Relaxed structures: P21/m PbTi3O7(100) on I-42d CuGaS2(110)

2 cells of PbTi3O7(100) on 2 of CuGaS2(110), with [010] along [1-10]; the film is strained by −1.5% and −2.4% in the plane and +1.6% along its normal. The learned potential PET-MAD placed the film on the substrate, for up to three pairs of terminations. DFT then relaxed up to 6 Å on each side of the interface, with the rest of the substrate held and the rest of the film rigid, and the same atoms of each slab alone.

The interface (24 Cu, 24 Ga, 84 O, 12 Pb, 48 S and 36 Ti atoms), relaxed in r2SCAN+rVV10:
228
Lattice="4.3727 6.0972 0 -8.5019 6.0972 0 0 0 56" pbc="T T F"
S -3.189 2.337 6.851
S -5.254 8.434 6.851
S -7.486 5.406 7.175
S -1.048 5.406 7.175
Cu -1.369 3.237 7.704
Ga -5.573 6.471 7.696
Ga 0.864 6.471 7.696
Cu -3.434 9.334 7.704
Cu -6.149 8.968 8.872
Cu 0.289 8.968 8.872
Ga -2.126 6.092 9.048
Ga 4.312 6.092 9.048
S 0.088 2.283 9.083
S -4.242 5.25 9.05
S 2.195 5.25 9.05
S -1.976 8.38 9.083
S -3.174 2.287 10.917
Ga -1.013 3.061 10.927
S -7.455 5.346 10.934
S -1.018 5.346 10.934
Cu -5.294 6.093 10.912
Cu 1.143 6.093 10.912
S -5.239 8.384 10.917
Ga -3.078 9.158 10.927
Cu 0 0 12.803
S 0.029 2.285 12.805
Ga -4.251 3.049 12.803
Ga 2.186 3.049 12.803
S -4.22 5.337 12.801
S 2.218 5.337 12.801
Cu -2.065 6.097 12.803
S -2.035 8.382 12.805
S -3.187 2.288 14.68
Cu -1.032 3.049 14.679
S -1.003 5.334 14.677
Ga -5.283 6.097 14.679
Ga 1.154 6.097 14.679
S -5.252 8.385 14.68
Cu -3.097 9.146 14.679
S -3.067 11.431 14.677
Ga 0 0 16.555
S 0.031 2.288 16.553
Cu -4.251 3.049 16.555
Cu 2.186 3.049 16.555
S -4.221 5.334 16.556
S 2.216 5.334 16.556
Ga -2.065 6.097 16.555
S -2.033 8.385 16.553
Ga -1.032 3.049 18.43
S -7.438 5.337 18.432
S -1.001 5.337 18.432
Cu -5.283 6.097 18.43
Cu 1.154 6.097 18.43
S -5.254 8.382 18.428
S 1.183 8.382 18.428
Ga -3.097 9.146 18.43
Cu 0 0 20.306
S 0.029 2.285 20.308
Ga -4.251 3.049 20.306
Ga 2.186 3.049 20.306
S -4.22 5.337 20.304
S 2.218 5.337 20.304
Cu -2.065 6.097 20.306
S -2.035 8.382 20.308
S -3.187 2.288 22.184
Cu -1.032 3.049 22.182
S -1.003 5.334 22.18
Ga -5.283 6.097 22.182
Ga 1.154 6.097 22.182
S -5.252 8.385 22.184
Cu -3.097 9.146 22.182
S -3.067 11.431 22.18
Ga -0.003 0.016 24.035
S -4.205 5.324 24.04
S -2.024 8.387 24.015
S 0.018 2.294 24.067
S 2.225 5.329 24.072
Ga -2.044 6.097 24.073
Cu -6.323 9.126 24.081
Cu 0.144 9.125 24.101
Ga -1.15 3.028 25.92
S -0.94 5.297 25.915
S -7.431 5.36 25.924
Cu -5.266 6.073 25.909
Ga -3.038 9.146 25.904
S 1.139 8.289 25.986
S -5.246 8.397 25.985
Cu 1.265 5.965 26.098
Ga 1.829 3.537 27.25
Cu 4.032 6.322 27.368
S -4.103 5.311 27.673
S -1.949 8.269 27.665
Cu -1.964 6.004 27.776
S -0.048 2.419 27.854
Ga -4.272 3.13 27.876
S 2.141 5.514 28.168
Pb -5.977 6.557 29.285
Pb -3.824 9.648 29.378
O 0.643 8.706 29.541
O -1.503 5.731 29.614
O -4.232 7.612 30.376
O -2.018 10.663 30.365
O 2.68 7.298 30.845
O 0.503 4.23 30.867
O -7.34 7.538 30.974
O -5.134 10.598 30.996
Ti 1.93 5.513 31.147
Ti -0.245 2.468 31.193
Ti -1.138 5.418 31.209
Ti 1.055 8.454 31.212
O -1.896 3.622 31.655
O 0.33 6.693 31.672
Ti -3.985 7.45 32.173
O -0.262 9.395 32.233
Ti -1.795 10.498 32.18
O -2.461 6.365 32.264
O -3.18 9.185 32.349
O -5.363 6.128 32.369
O -5.582 8.597 32.821
O -3.387 11.639 32.819
O -0.008 2.287 33.047
O 2.182 5.342 33.029
Ti -6.875 7.218 32.986
Ti -4.697 10.272 32.993
O -0.586 5.013 33.631
O 1.596 8.068 33.615
Ti -1.421 3.308 33.949
Ti 0.773 6.344 33.941
O -2.995 4.434 34.261
Ti -2.24 6.203 34.262
O -3.688 7.245 34.284
O -0.802 7.48 34.261
Ti -0.044 9.238 34.27
O -1.496 10.276 34.264
O -6.743 7.116 34.82
O -4.556 10.17 34.825
O -1.037 3.021 35.643
O 1.149 6.07 35.643
Pb -0.274 0.202 35.873
Pb 1.912 3.25 35.873
Pb -5.126 5.943 36.002
Pb -2.94 8.991 36.002
O -2.178 6.168 36.231
O 0.009 9.216 36.231
O -4.989 8.17 37.05
O -2.803 11.219 37.05
O 0.432 1.94 37.588
Ti -0.992 3.016 37.591
O -0.229 4.766 37.632
O 2.619 4.989 37.588
Ti 1.194 6.064 37.591
O 1.958 7.815 37.632
Ti -1.842 5.924 37.96
Ti 0.344 8.972 37.96
O -2.61 4.162 38.304
O -0.424 7.211 38.304
O -3.221 6.892 38.825
O -1.034 9.941 38.825
Ti -4.787 8.018 38.887
Ti -2.6 11.066 38.887
O -6.113 6.669 39.073
O -3.927 9.718 39.073
O 2.15 3.053 39.424
O 4.336 6.102 39.424
Ti 0.828 1.701 39.614
Ti 3.014 4.75 39.614
O -0.743 2.829 39.673
O 1.444 5.877 39.673
O -1.353 5.56 40.193
O 0.834 8.609 40.193
Ti -2.115 3.799 40.54
Ti 0.072 6.847 40.54
O -6.581 4.732 40.91
O -3.734 4.956 40.868
Ti -2.967 6.706 40.909
O -4.395 7.78 40.91
O -1.548 8.005 40.868
Ti -0.781 9.755 40.909
O 1.031 1.552 41.449
O 3.218 4.601 41.449
O -1.78 3.554 42.268
O 0.406 6.603 42.268
Pb -1.017 0.734 42.497
Pb 1.17 3.783 42.497
Pb -5.869 6.475 42.627
Pb -3.682 9.524 42.627
O -2.92 6.7 42.856
O -0.734 9.749 42.856
O -5.711 8.702 43.72
O -3.525 11.751 43.72
O -0.271 2.483 44.196
Ti -1.719 3.527 44.214
O -0.969 5.294 44.213
O 1.916 5.532 44.196
Ti 0.467 6.576 44.214
O 1.217 8.343 44.213
Ti -2.534 6.419 44.547
Ti -0.347 9.467 44.547
O -3.372 4.71 44.884
O -1.185 7.758 44.884
O -3.942 7.425 45.469
O -1.755 10.474 45.469
Ti -5.579 8.594 45.576
Ti -3.393 11.642 45.576
O -6.882 7.227 45.741
O -4.696 10.276 45.741
O 1.382 3.607 46.104
O 3.569 6.656 46.104
O -1.511 3.375 46.182
O 0.676 6.423 46.182
Ti 0.044 2.259 46.288
Ti 2.23 5.308 46.288
O -2.033 6.058 46.853
O 0.153 9.107 46.853
Ti -2.808 4.306 47.235
Ti -0.622 7.355 47.235
Ti -3.733 7.277 47.332
Ti -1.547 10.326 47.332
O -5.11 8.266 47.54
O -2.923 11.315 47.54
O -4.409 5.455 47.734
O -2.222 8.504 47.734
O 0.011 2.286 48.11
O 2.197 5.335 48.11
O -2.145 3.824 48.775
O 0.041 6.873 48.775
Pb 0.329 4.371 49.156
Pb 2.515 7.42 49.156

The strained slab of P21/m PbTi3O7(100) alone (84 O, 12 Pb and 36 Ti atoms), relaxed in r2SCAN+rVV10:
132
Lattice="4.3727 6.0972 0 -8.5019 6.0972 0 0 0 33.6" pbc="T T F"
Pb -4.278 5.344 6.895
Pb -2.091 8.393 6.895
O -1.801 5.886 7.27
O 0.385 8.934 7.27
O -3.96 7.429 7.926
O -1.774 10.477 7.926
O 0.459 4.261 8.316
O 2.646 7.31 8.316
O -7.343 7.547 8.493
O -5.156 10.596 8.493
Ti -0.217 2.438 8.709
Ti 1.97 5.486 8.709
Ti -1.138 5.407 8.809
Ti 1.048 8.456 8.809
O -1.912 3.654 9.199
O 0.274 6.703 9.199
Ti -3.992 7.452 9.752
Ti -1.805 10.501 9.752
O -5.335 6.108 9.924
O -2.439 6.341 9.861
O -3.148 9.156 9.924
O -0.252 9.39 9.861
O -5.564 8.58 10.307
O -3.378 11.629 10.307
Ti -6.876 7.214 10.471
Ti -4.689 10.263 10.471
O -0.005 2.285 10.571
O 2.181 5.334 10.571
O -0.571 5 11.161
O 1.615 8.049 11.161
Ti -1.41 3.293 11.499
Ti 0.777 6.342 11.499
O -2.977 4.418 11.826
Ti -2.232 6.19 11.83
O -3.683 7.232 11.845
O -0.79 7.467 11.826
Ti -0.046 9.239 11.83
O -1.497 10.281 11.845
O -6.743 7.114 12.322
O -4.556 10.162 12.322
O -1.031 3.014 13.194
O 1.156 6.063 13.194
Pb -0.267 0.195 13.423
Pb 1.919 3.243 13.423
Pb -5.119 5.936 13.552
Pb -2.933 8.984 13.552
O -2.171 6.16 13.781
O 0.015 9.209 13.781
O -4.982 8.163 14.6
O -2.796 11.212 14.6
O 0.439 1.933 15.138
Ti -0.986 3.009 15.141
O 2.626 4.982 15.138
Ti 1.201 6.057 15.141
O -0.222 4.759 15.182
O 1.964 7.808 15.182
Ti -1.835 5.917 15.51
Ti 0.351 8.965 15.51
O -2.604 4.155 15.854
O -0.417 7.204 15.854
O -3.214 6.885 16.375
Ti -4.78 8.011 16.437
O -1.028 9.934 16.375
Ti -2.593 11.059 16.437
O -6.107 6.662 16.623
O -3.92 9.711 16.623
O 2.157 3.046 16.974
O 4.343 6.095 16.974
Ti 0.834 1.694 17.164
O -0.736 2.822 17.224
Ti 3.021 4.743 17.164
O 1.45 5.87 17.224
O -1.346 5.553 17.743
O 0.841 8.602 17.743
Ti -2.108 3.792 18.09
Ti 0.078 6.84 18.09
O -3.727 4.949 18.418
O -1.541 7.998 18.418
O -6.575 4.725 18.46
Ti -2.961 6.699 18.459
O -4.388 7.773 18.46
Ti -0.774 9.748 18.459
O 1.038 1.545 18.999
O 3.224 4.594 18.999
O -1.773 3.547 19.818
O 0.413 6.596 19.818
Pb -1.01 0.727 20.047
Pb 1.176 3.776 20.047
Pb -5.862 6.468 20.177
Pb -3.676 9.517 20.177
O -2.914 6.693 20.406
O -0.727 9.742 20.406
O -5.704 8.695 21.27
O -3.518 11.743 21.27
O -0.264 2.476 21.747
O 1.923 5.525 21.747
Ti -1.713 3.52 21.764
O -0.963 5.287 21.764
Ti 0.474 6.569 21.764
O 1.224 8.336 21.764
Ti -2.527 6.411 22.097
Ti -0.341 9.46 22.097
O -3.365 4.703 22.434
O -1.179 7.751 22.434
O -3.935 7.418 23.019
O -1.749 10.467 23.019
Ti -5.573 8.587 23.126
Ti -3.386 11.635 23.126
O -6.876 7.22 23.291
O -4.689 10.269 23.291
O -1.504 3.368 23.732
O 1.389 3.6 23.654
O 0.682 6.416 23.732
O 3.575 6.649 23.654
Ti 0.051 2.252 23.839
Ti 2.237 5.301 23.839
O -2.026 6.051 24.404
O 0.16 9.1 24.404
Ti -2.802 4.299 24.785
Ti -0.615 7.348 24.785
Ti -3.726 7.27 24.882
Ti -1.54 10.319 24.882
O -5.103 8.259 25.09
O -2.917 11.308 25.09
O -4.402 5.448 25.284
O -2.216 8.497 25.284
O 0.017 2.279 25.661
O 2.204 5.328 25.661
O -2.138 3.817 26.325
O 0.048 6.866 26.325
Pb 0.336 4.364 26.706
Pb 2.522 7.413 26.706
